Relaxed crystal structures

Cs2NbF6 (P-3m1), relaxed in r2SCAN:
{"group": "P-3m1", "cell": {"a": 6.422, "c": 4.855}, "sites": [["Cs", "2d", "1/3", "2/3", 0.3003], ["Nb", "1a", 0, 0, 0], ["F", "6i", 0.1532, 0.8468, 0.7888]]}

CsNbF6 (R-3), relaxed in r2SCAN:
{"group": "R-3", "cell": {"a": 7.874, "c": 8.103}, "sites": [["Nb", "3a", 0, 0, 0], ["Cs", "3b", 0, 0, 0.5], ["F", "18f", 0.0508, 0.2163, 0.1382]]}

CrNbI6 (P-31m), relaxed in r2SCAN:
{"group": "P-31m", "cell": {"a": 7.388, "c": 6.677}, "sites": [["Cr", "1a", 0, 0, 0], ["Nb", "1b", 0, 0, 0.5], ["I", "6k", 0.3039, 0, 0.2398]]}

CrNbI6 (R3), relaxed in r2SCAN:
{"group": "R3", "cell": {"a": 7.143, "c": 20.807}, "sites": [["Cr", "3a", 0, 0, 0.3333], ["Nb", "3a", 0, 0, 0.6661], ["I", "9b", 0.3509, 0.9911, 0.9228], ["I", "9b", 0.6397, 0.9926, 0.0769]]}

Rb2NbF6 (P-3m1), relaxed in r2SCAN:
{"group": "P-3m1", "cell": {"a": 6.148, "c": 4.616}, "sites": [["Rb", "2d", "1/3", "2/3", 0.297], ["Nb", "1a", 0, 0, 0], ["F", "6i", 0.1605, 0.8395, 0.7807]]}
